Relaxed structures: Fm-3m Al(100) on Pmn21 Te2SO7(010)

10 cells of Al(100) on 2 of Te2SO7(010), with [021] along [100]; the film is strained by +3.4% and −0.8% in the plane and −1.2% along its normal. The learned potential PET-MAD placed the film on the substrate, for up to three pairs of terminations. DFT then relaxed up to 6 Å on each side of the interface, with the rest of the substrate held and the rest of the film rigid, and the same atoms of each slab alone.

The interface (Al60O84S12Te24), relaxed in r2SCAN+rVV10:
180
Lattice="0 8.8242 0 -9.1958 0 0 0 0 48" pbc="T T F"
O -8.877 4.415 6.576
O -4.279 4.415 6.576
S -4.868 4.416 7.864
S -0.27 4.416 7.864
O -5.733 3.195 8.079
O -1.135 3.195 8.079
O -5.73 5.638 8.081
O -1.132 5.638 8.081
O -8.465 4.413 8.994
O -3.867 4.413 8.994
Te -6.893 2.673 9.847
Te -2.295 2.673 9.847
Te -6.9 6.148 9.855
Te -2.302 6.148 9.855
O -5.221 1.97 10.462
O -0.623 1.97 10.462
O -6.379 4.411 10.516
O -1.781 4.411 10.516
O -5.231 6.855 10.469
O -0.633 6.855 10.469
O -7.51 2.403 11.77
O -2.912 2.403 11.77
O -7.518 6.41 11.777
O -2.92 6.41 11.777
O -8.683 8.822 11.807
O -4.085 8.822 11.807
Te -4.602 1.777 12.377
Te -0.004 1.777 12.377
Te -4.606 7.047 12.382
Te -0.009 7.047 12.382
O -9.06 4.412 13.374
O -4.462 4.412 13.374
O -6.175 0 13.503
O -1.577 0 13.503
O -8.094 1.22 14.294
O -3.496 1.22 14.294
O -8.094 7.604 14.294
O -3.496 7.604 14.294
S -7.258 0 14.499
S -2.66 0 14.499
S -4.959 4.412 14.745
S -0.361 4.412 14.745
O -5.795 3.192 14.95
O -1.197 3.192 14.95
O -5.795 5.632 14.95
O -1.197 5.632 14.95
O -8.473 4.412 15.74
O -3.876 4.412 15.74
O -6.761 0 15.87
O -2.163 0 15.87
Te -6.914 2.643 16.847
Te -2.316 2.643 16.847
Te -6.914 6.181 16.847
Te -2.316 6.181 16.847
O -5.194 2.091 17.432
O -0.596 2.091 17.432
O -5.194 6.733 17.432
O -0.596 6.733 17.432
O -6.479 4.412 17.456
O -1.881 4.412 17.456
O -8.778 0 18.718
O -4.18 0 18.718
O -7.493 2.321 18.742
O -2.895 2.321 18.742
O -7.493 6.503 18.742
O -2.895 6.503 18.742
Te -4.615 1.769 19.327
Te -0.017 1.769 19.327
Te -4.615 7.055 19.327
Te -0.017 7.055 19.327
O -9.06 4.412 20.305
O -4.462 4.412 20.305
O -6.175 0 20.434
O -1.577 0 20.434
O -8.094 1.22 21.225
O -3.496 1.22 21.225
O -8.094 7.604 21.225
O -3.496 7.604 21.225
S -7.258 0 21.43
S -2.66 0 21.43
S -4.959 4.412 21.675
S -0.361 4.412 21.675
O -5.795 3.192 21.88
O -1.197 3.192 21.88
O -5.795 5.632 21.88
O -1.197 5.632 21.88
O -8.473 4.412 22.671
O -3.876 4.412 22.671
O -2.166 0.002 22.807
O -6.745 8.803 22.789
Te -6.922 6.241 23.702
Te -2.317 2.618 23.754
Te -2.276 6.146 23.752
Te -7.06 2.72 24.069
O -5.186 6.939 24.235
O -0.673 1.836 24.306
O -1.795 4.365 24.356
O -6.345 4.558 24.392
O -0.604 6.786 24.389
O -5.262 2.22 24.665
O -7.555 0.862 25.225
O -7.393 6.723 25.618
O -2.848 2.378 25.748
O -8.051 3.237 25.728
O -2.962 6.353 25.657
O -3.986 8.811 25.704
Te -9.043 1.56 26.097
Te -4.678 7.039 26.092
Te -4.508 1.721 26.347
Te -9.177 7.073 26.292
O -5.909 8.763 27.389
O -3.472 7.314 28.201
O -7.754 1.15 28.344
O -3.252 0.93 28.415
O -7.726 7.513 28.367
S -6.957 8.752 28.436
O -1.306 8.318 28.684
S -2.737 8.436 28.774
O -6.186 8.777 29.752
O -3.104 8.304 30.354
Al -4.395 3.344 31.53
Al -1.649 4.27 31.536
Al -2.6 6.849 31.537
Al -6.434 8.581 31.521
Al -3.344 0.88 31.58
Al -0.628 1.652 31.581
Al -7.189 2.568 31.609
Al -8.12 5.149 31.57
Al -5.381 5.906 31.61
Al -9.092 7.727 31.601
Al -4.415 7.785 33.448
Al -5.349 1.567 33.457
Al -1.657 8.652 33.534
Al -8.103 0.711 33.554
Al -2.525 2.521 33.591
Al -9.006 3.367 33.589
Al -6.26 4.225 33.587
Al -3.484 5.12 33.558
Al -0.731 5.983 33.583
Al -7.207 6.862 33.565
Al -3.501 0.709 35.517
Al -7.176 2.463 35.542
Al -4.422 3.354 35.545
Al -5.319 6.021 35.538
Al -2.58 6.898 35.53
Al -9.011 7.752 35.547
Al -6.244 8.655 35.501
Al -0.728 1.58 35.563
Al -1.644 4.235 35.582
Al -8.091 5.113 35.562
Al -8.089 0.706 37.525
Al -5.331 1.588 37.525
Al -2.572 2.471 37.525
Al -9.009 3.353 37.525
Al -6.25 4.236 37.525
Al -3.492 5.118 37.525
Al -0.733 6 37.525
Al -7.17 6.883 37.525
Al -4.411 7.765 37.525
Al -1.653 8.648 37.525
Al -3.493 0.705 39.516
Al -0.734 1.588 39.516
Al -7.171 2.47 39.516
Al -4.412 3.353 39.516
Al -1.654 4.235 39.516
Al -8.091 5.118 39.516
Al -5.332 6 39.516
Al -2.573 6.883 39.516
Al -9.01 7.765 39.516
Al -6.252 8.647 39.516
Al -8.091 0.705 41.526
Al -5.333 1.587 41.526
Al -2.574 2.47 41.526
Al -9.011 3.352 41.526
Al -6.252 4.235 41.526
Al -3.493 5.117 41.526
Al -0.735 6 41.526
Al -7.172 6.882 41.526
Al -4.413 7.764 41.526
Al -1.654 8.647 41.526

The strained slab of Fm-3m Al(100) alone (Al60), relaxed in r2SCAN+rVV10:
60
Lattice="0 8.8242 0 -9.1958 0 0 0 0 23.04" pbc="T T F"
Al -3.035 0.349 6.518
Al -0.277 1.232 6.518
Al -6.713 2.114 6.518
Al -3.955 2.997 6.518
Al -1.196 3.879 6.518
Al -7.633 4.762 6.518
Al -4.874 5.644 6.518
Al -2.116 6.526 6.518
Al -8.553 7.409 6.518
Al -5.794 8.291 6.518
Al -7.633 0.349 8.528
Al -4.874 1.231 8.528
Al -2.116 2.114 8.528
Al -8.553 2.996 8.528
Al -5.794 3.878 8.528
Al -3.035 4.761 8.528
Al -0.277 5.643 8.528
Al -6.714 6.526 8.528
Al -3.955 7.408 8.528
Al -1.196 8.29 8.528
Al -3.034 0.349 10.518
Al -0.275 1.231 10.518
Al -6.712 2.114 10.518
Al -3.954 2.996 10.518
Al -1.195 3.879 10.518
Al -7.632 4.761 10.518
Al -4.873 5.643 10.518
Al -2.114 6.526 10.518
Al -8.551 7.408 10.518
Al -5.793 8.291 10.518
Al -7.631 0.35 12.521
Al -4.873 1.232 12.521
Al -2.114 2.115 12.521
Al -8.551 2.997 12.521
Al -5.792 3.88 12.521
Al -3.034 4.762 12.521
Al -0.275 5.645 12.521
Al -6.712 6.527 12.521
Al -3.953 7.409 12.521
Al -1.194 8.292 12.521
Al -3.034 0.35 14.512
Al -0.276 1.232 14.512
Al -6.713 2.115 14.512
Al -3.954 2.997 14.512
Al -1.195 3.879 14.512
Al -7.632 4.762 14.512
Al -4.874 5.644 14.512
Al -2.115 6.527 14.512
Al -8.552 7.409 14.512
Al -5.793 8.291 14.512
Al -7.633 0.349 16.522
Al -4.874 1.232 16.522
Al -2.116 2.114 16.522
Al -8.553 2.997 16.522
Al -5.794 3.879 16.522
Al -3.035 4.761 16.522
Al -0.277 5.644 16.522
Al -6.714 6.526 16.522
Al -3.955 7.409 16.522
Al -1.196 8.291 16.522
